Relaxed structures from a DFT study of a free-standing (001) film of 6 cation layers cut from tetragonal (P42/nmc) Hf0.5Zr0.5O2; indexed on a 3.6 × 3.6 × 5.2 Å cell, Hf and Zr in alternate planes, with 1 H2O taken up on each face per 26 Å² cell

They can include metastable forms, forms that only their symmetry keeps from distorting, and reference structures, such as a clean host or a free molecule. Many lattices were held, and may come from another functional. Learned potentials proposed many of the starting structures, and made any amorphous part.

A film (4 H, 6 Hf, 26 O and 6 Zr atoms), relaxed in r2SCAN+rVV10:
42
Lattice="5.0628 0 0 0 5.0632 0 0 0 30.7" pbc="T T F"
H 3.002 2.339 6.978
O 3.51 1.742 7.528
H 4.784 4.913 7.585
O 0.955 1.131 7.763
O 4.153 4.218 7.886
Zr 2.438 0.293 8.713
Hf 4.976 2.496 8.861
O 1.664 3.569 9.288
O 3.746 1.221 10.033
O 1.19 1.284 10.325
O 4.184 3.665 10.581
Zr 2.455 2.67 11.244
Hf 4.912 0.241 11.576
O 1.587 4.271 12.112
O 3.652 1.593 12.605
O 1.111 1.602 12.91
O 4.043 4.185 13.199
Zr 2.394 0.245 13.886
Hf 4.886 2.599 14.196
O 1.212 3.972 14.867
O 3.798 1.141 15.2
O 1.263 1.388 15.499
O 3.852 3.619 15.833
Hf 0.175 4.994 16.504
Zr 2.667 2.286 16.813
O 1.019 3.409 17.501
O 3.95 0.929 17.789
O 1.41 0.938 18.094
O 3.475 3.322 18.587
Hf 0.149 2.289 19.123
Zr 2.606 4.923 19.456
O 0.877 3.928 20.118
O 3.871 1.246 20.375
O 1.315 1.309 20.667
O 3.397 4.025 21.411
Hf 0.085 0.034 21.839
Zr 2.623 2.237 21.987
O 0.908 3.375 22.814
O 4.106 1.399 22.936
H 0.277 2.681 23.115
O 1.551 0.788 23.171
H 2.059 0.192 23.722

A film (4 H, 6 Hf, 26 O and 6 Zr atoms), relaxed in r2SCAN+rVV10:
42
Lattice="5.0628 0 0 0 5.0632 0 0 0 30.7" pbc="T T F"
H 4.648 0.399 6.991
O 4.124 0.997 7.524
H 2.847 2.87 7.589
O 1.6 1.62 7.741
O 3.485 3.552 7.908
Hf 0.098 2.43 8.718
Zr 2.607 0.244 8.843
O 0.838 4.219 9.302
O 3.854 1.528 10.029
O 1.313 1.463 10.279
O 3.372 4.175 10.65
Hf 0.063 0.101 11.231
Zr 2.637 2.501 11.575
O 0.807 3.504 12.093
O 3.912 1.101 12.608
O 1.359 1.126 12.848
O 3.359 3.48 13.333
Hf 0.103 2.472 13.868
Zr 2.625 0.116 14.196
O 0.808 4.162 14.751
O 3.895 1.492 15.222
O 1.345 1.491 15.453
O 3.346 4.19 15.979
Hf 0.087 0.131 16.495
Zr 2.615 2.488 16.823
O 0.795 3.509 17.398
O 3.883 1.132 17.828
O 1.335 1.107 18.069
O 3.321 3.481 18.636
Hf 0.069 2.483 19.116
Zr 2.549 0.084 19.463
O 0.777 4.156 20.07
O 3.817 1.453 20.399
O 1.26 1.523 20.655
O 3.319 4.239 21.424
Hf 0.021 0.241 21.83
Zr 2.569 2.44 21.99
O 0.84 3.575 22.791
O 4.048 1.599 22.947
H 0.209 2.882 23.097
O 1.489 0.99 23.163
H 1.999 0.391 23.709

A film (4 H, 6 Hf, 26 O and 6 Zr atoms), relaxed in r2SCAN+rVV10:
42
Lattice="5.0628 0 0 0 5.0632 0 0 0 30.9" pbc="T T F"
H 0.289 3.846 6.993
H 2.757 2.09 7.54
O 0.883 3.323 7.534
O 3.455 2.719 7.828
O 1.488 0.816 7.882
Zr 2.324 4.366 8.776
Hf 0.079 1.878 8.875
O 4.077 0.164 9.31
O 1.27 3.141 10.057
O 3.859 2.813 10.434
O 1.249 0.649 10.521
Hf 4.906 4.351 11.246
Zr 2.34 2.067 11.635
O 3.608 0.516 12.128
O 1.215 3.603 12.631
O 3.775 3.179 13.007
O 1.419 1.18 13.353
Zr 2.721 4.727 13.929
Hf 0.187 2.481 14.31
O 3.996 0.941 14.836
O 1.265 4.005 15.276
O 3.798 3.598 15.624
O 1.067 1.599 16.063
Hf 4.876 0.058 16.59
Zr 2.341 2.876 16.971
O 3.644 1.36 17.546
O 1.287 4.424 17.893
O 3.847 4.001 18.268
O 1.454 2.023 18.771
Zr 2.723 0.474 19.266
Hf 0.157 3.253 19.653
O 3.813 1.893 20.378
O 1.206 4.789 20.466
O 3.794 4.463 20.843
O 0.987 2.375 21.59
Hf 4.985 0.661 22.026
Zr 2.74 3.236 22.123
O 3.575 1.723 23.018
O 1.609 4.883 23.073
H 2.307 0.449 23.36
O 4.181 4.279 23.366
H 4.774 3.756 23.907
